Relaxed crystal structures

Sr2BiO4 (Pbam), relaxed in r2SCAN+rVV10:
{"group": "Pbam", "cell": {"a": 6.146, "b": 10.214, "c": 3.568}, "sites": [["Sr", "4g", 0.0718, 0.3184, 0], ["Bi", "2b", 0, 0, 0.5], ["O", "4g", 0.2233, 0.0481, 0], ["O", "4h", 0.1398, 0.8016, 0.5]]}

Cs2SrF4 (Pbam), relaxed in r2SCAN+rVV10:
{"group": "Pbam", "cell": {"a": 7.148, "b": 11.617, "c": 3.912}, "sites": [["Cs", "4g", 0.0551, 0.3249, 0], ["Sr", "2b", 0, 0, 0.5], ["F", "4g", 0.1936, 0.0492, 0], ["F", "4h", 0.1422, 0.8153, 0.5]]}

Cs2SrF4 (Pbam), relaxed in r2SCAN:
{"group": "Pbam", "cell": {"a": 7.163, "b": 11.863, "c": 3.932}, "sites": [["Cs", "4g", 0.055, 0.3238, 0], ["Sr", "2b", 0, 0, 0.5], ["F", "4g", 0.195, 0.047, 0], ["F", "4h", 0.1393, 0.8175, 0.5]]}

Sr2HfSe4 (Pbam), relaxed in r2SCAN+rVV10:
{"group": "Pbam", "cell": {"a": 7.635, "b": 12.356, "c": 4.138}, "sites": [["Sr", "4g", 0.0924, 0.3196, 0], ["Hf", "2b", 0, 0, 0.5], ["Se", "4g", 0.2235, 0.051, 0], ["Se", "4h", 0.1213, 0.8011, 0.5]]}

Rb2SrF4 (Pbam), relaxed in r2SCAN+rVV10:
{"group": "Pbam", "cell": {"a": 6.73, "b": 11.091, "c": 3.857}, "sites": [["Rb", "4g", 0.0593, 0.3205, 0], ["Sr", "2b", 0, 0, 0.5], ["F", "4g", 0.2104, 0.0459, 0], ["F", "4h", 0.1481, 0.8057, 0.5]]}

Fr2SrF4 (Pbam), relaxed in r2SCAN+rVV10:
{"group": "Pbam", "cell": {"a": 7.324, "b": 11.77, "c": 3.951}, "sites": [["Fr", "4g", 0.0528, 0.3263, 0], ["Sr", "2b", 0, 0, 0.5], ["F", "4g", 0.1855, 0.0514, 0], ["F", "4h", 0.1415, 0.8184, 0.5]]}

Cs2SrF4 (I4/mmm), relaxed in r2SCAN+rVV10:
{"group": "I4/mmm", "cell": {"a": 4.698, "c": 14.83}, "sites": [["Cs", "4e", 0, 0, 0.3521], ["Sr", "2a", 0, 0, 0], ["F", "4c", 0, 0.5, 0], ["F", "4e", 0, 0, 0.1612]]}

Cs2SrF4 (Cmce), relaxed in r2SCAN+rVV10:
{"group": "Cmce", "cell": {"a": 6.576, "b": 14.765, "c": 6.745}, "sites": [["Cs", "8f", 0, 0.3517, 0.011], ["Sr", "4a", 0, 0, 0], ["F", "8e", 0.25, 0.0121, 0.25], ["F", "8f", 0, 0.1608, 0.9591]]}
